Relaxed structures from a DFT study of these cases:
- solid Rh(C15H23Si2)(cod) (C15H23Si2 has SMILES C[Si](C)(C)c1cc([Si](C)(C)C)[c-]2ccccc12); molecular crystal, 4 formula units per primitive cell, hypothetical packing copied from the Co analogue
- gaseous Rh(C15H23Si2)(cod) (C15H23Si2 has SMILES C[Si](C)(C)c1cc([Si](C)(C)C)[c-]2ccccc12); 4 formula units per primitive cell, hypothetical packing copied from the Co analogue

They can include metastable forms, forms that only their symmetry keeps from distorting, and reference structures, such as a clean host or a free molecule. Many lattices were held, and may come from another functional.

The crystal (RhSi2C23H35), relaxed in rev-vdW-DF2 with the lattice free:
{"group": "P2_1/c", "cell": {"a": 8.362, "b": 13.469, "c": 21.348, "beta": 112.7}, "sites": [["C", "4e", 0.0865, 0.1423, 0.4323], ["C", "4e", 0.0996, 0.6482, 0.9047], ["C", "4e", 0.1477, 0.5211, 0.2686], ["C", "4e", 0.155, 0.5848, 0.32], ["C", "4e", 0.172, 0.6468, 0.5732], ["C", "4e", 0.1766, 0.1662, 0.7396], ["C", "4e", 0.1788, 0.0825, 0.7829], ["C", "4e", 0.192, 0.5496, 0.3872], ["C", "4e", 0.2076, 0.2068, 0.1284], ["C", "4e", 0.2136, 0.1187, 0.8516], ["C", "4e", 0.2179, 0.2493, 0.2838], ["C", "4e", 0.2205, 0.0498, 0.9031], ["C", "4e", 0.2425, 0.2243, 0.8528], ["C", "4e", 0.2458, 0.5428, 0.5727], ["C", "4e", 0.2552, 0.5806, 0.7193], ["C", "4e", 0.266, 0.6944, 0.7265], ["C", "4e", 0.2676, 0.0694, 0.6256], ["C", "4e", 0.3154, 0.7187, 0.6142], ["C", "4e", 0.3558, 0.7413, 0.6842], ["C", "4e", 0.3959, 0.0729, 0.4019], ["C", "4e", 0.3994, 0.5211, 0.6378], ["C", "4e", 0.4068, 0.5387, 0.7047], ["C", "4e", 0.4435, 0.2402, 0.507], ["H", "4e", 0.0204, 0.6359, 0.1179], ["H", "4e", 0.044, 0.1945, 0.4624], ["H", "4e", 0.0698, 0.6449, 0.5939], ["H", "4e", 0.1039, 0.0689, 0.457], ["H", "4e", 0.1087, 0.6742, 0.5206], ["H", "4e", 0.1177, 0.5491, 0.2172], ["H", "4e", 0.1272, 0.6464, 0.9596], ["H", "4e", 0.1311, 0.664, 0.3092], ["H", "4e", 0.1317, 0.5577, 0.6791], ["H", "4e", 0.1351, 0.727, 0.7137], ["H", "4e", 0.1416, 0.1458, 0.1432], ["H", "4e", 0.1442, 0.015, 0.0618], ["H", "4e", 0.1443, 0.5774, 0.8913], ["H", "4e", 0.1777, 0.1991, 0.0736], ["H", "4e", 0.179, 0.7076, 0.8956], ["H", "4e", 0.1966, 0.6029, 0.4265], ["H", "4e", 0.2295, 0.1737, 0.2676], ["H", "4e", 0.2312, 0.066, 0.5702], ["H", "4e", 0.2472, 0.0759, 0.9546], ["H", "4e", 0.2475, 0.5053, 0.1423], ["H", "4e", 0.2549, 0.5478, 0.7666], ["H", "4e", 0.2938, 0.539, 0.5313], ["H", "4e", 0.3065, 0.039, 0.3542], ["H", "4e", 0.3417, 0.714, 0.7802], ["H", "4e", 0.3428, 0.7229, 0.084], ["H", "4e", 0.3485, 0.1962, 0.1555], ["H", "4e", 0.3817, 0.1993, 0.0243], ["H", "4e", 0.4072, 0.0862, 0.6494], ["H", "4e", 0.4101, 0.6845, 0.2018], ["H", "4e", 0.4259, 0.0157, 0.4418], ["H", "4e", 0.4394, 0.7292, 0.4977], ["H", "4e", 0.4831, 0.5907, 0.1048], ["H", "4e", 0.4846, 0.1834, 0.5474], ["H", "4e", 0.4883, 0.0356, 0.1327], ["H", "4e", 0.4988, 0.0072, 0.2451], ["Rh", "4e", 0.4493, 0.1486, 0.8231], ["Si", "4e", 0.1383, 0.1681, 0.6475], ["Si", "4e", 0.2933, 0.1845, 0.4243]]}

A free molecule (23 C, 35 H, 1 Rh and 2 Si atoms), relaxed in rev-vdW-DF2:
61
pbc="F F F"
H -1.853 -2.904 -3.484
H -1.36 -4.457 -1.61
H -0.863 -0.644 -3.57
H 0.138 -3.792 0.241
H -2.661 -1.681 2.244
H -4.07 -0.648 1.97
H -3.524 2.534 -0.579
H -3.807 1.784 0.986
H -2.934 1.284 2.841
H -2.173 0.01 3.782
H -1.449 3.426 0.013
H -2.218 3.466 1.603
H -0.561 3.333 -3.768
H -1.301 2.664 -2.289
H -1.161 1.662 -3.75
H 3.128 1.184 -3.779
H 2.191 2.354 -4.745
H 1.679 0.651 -4.659
H 1.249 3.501 -0.679
H 1.939 4.163 -2.18
H 2.862 2.978 -1.23
H 2.906 -3.954 0.994
H 3.822 -3.529 2.461
H 4.172 -2.709 0.917
H 3.757 0.053 2.249
H 3.366 -0.713 3.804
H 2.232 0.45 3.079
H -0.011 -1.802 3.314
H 1.203 -2.921 3.992
H 0.254 -3.389 2.564
H -2.599 -1.52 -0.132
H -2.639 0.507 -1.423
H -0.079 0.525 2.832
H 0.232 2.405 1.371
H 2.263 0.927 0.251
C -1.194 -2.569 -2.681
C -0.911 -3.462 -1.603
C -0.649 -1.309 -2.73
C -0.08 -3.094 -0.571
C -2.965 -0.685 1.881
C -3.032 1.959 0.222
C -2.296 0.389 2.755
C -1.866 2.781 0.805
C -0.651 2.428 -3.145
C 2.11 1.481 -4.076
C 1.849 3.251 -1.569
C 3.365 -3.118 1.546
C 2.935 -0.367 2.851
C 0.76 -2.543 3.055
C -2.532 -0.579 0.432
C -2.546 0.625 -0.337
C -0.931 0.784 2.194
C -0.742 1.9 1.316
C 1.62 0.177 -0.212
C 0.216 -0.877 -1.677
C 0.507 -1.797 -0.574
C 0.951 0.356 -1.474
C 1.371 -1.13 0.361
Si 1.051 1.867 -2.565
Si 2.091 -1.792 1.955
Rh -0.56 0.123 0.214

A free molecule (23 C, 35 H, 1 Rh and 2 Si atoms), relaxed in rev-vdW-DF2:
61
pbc="F F F"
H 2.749 -2.136 -3.563
H 4.349 -1.738 -1.71
H 0.519 -1.057 -3.577
H 3.759 -0.25 0.182
H 0.262 -3.872 -0.331
H -1.296 -4.445 0.281
H -3.765 -1.444 1.766
H -2.724 -2.853 1.92
H -0.861 -3.565 2.48
H 0.756 -4.012 1.954
H -2.331 -0.018 2.941
H -1.994 -1.535 3.786
H -3.343 -0.239 -4.003
H -2.906 -1.182 -2.561
H -1.763 -1.043 -3.916
H -0.829 3.15 -3.592
H -2.039 2.426 -4.683
H -0.411 1.715 -4.553
H -3.462 1.375 -0.715
H -4.039 2.142 -2.216
H -2.802 2.946 -1.227
H 0.178 3.725 2.098
H 1.094 3.473 3.6
H -0.138 2.289 3.1
H 2.214 0.091 3.384
H 3.351 1.407 3.753
H 3.689 0.293 2.414
H 4.006 2.726 0.49
H 3.742 3.802 1.885
H 2.744 3.975 0.418
H -1.223 -2.358 -1.409
H -2.822 -0.921 -0.322
H 1.463 -1.761 2.039
H 0.048 -0.033 2.949
H -0.756 2.298 0.162
C 2.463 -1.474 -2.744
C 3.373 -1.247 -1.689
C 1.214 -0.869 -2.756
C 3.047 -0.412 -0.63
C -0.593 -3.587 0.306
C -2.713 -1.769 1.725
C -0.082 -3.331 1.736
C -1.905 -1.026 2.804
C -2.512 -0.494 -3.324
C -1.22 2.197 -3.981
C -3.149 1.966 -1.591
C 0.654 2.958 2.73
C 2.885 0.837 2.932
C 3.234 3.244 1.081
C -1.221 -2.355 -0.312
C -2.162 -1.506 0.328
C 0.382 -1.889 1.91
C -0.449 -0.855 2.422
C -0.085 1.548 -0.256
C 0.864 0.007 -1.706
C 1.794 0.237 -0.627
C -0.353 0.778 -1.44
C 1.169 1.152 0.331
Si -1.809 1.087 -2.578
Si 1.982 2.022 1.779
Rh -0.228 -0.591 0.329
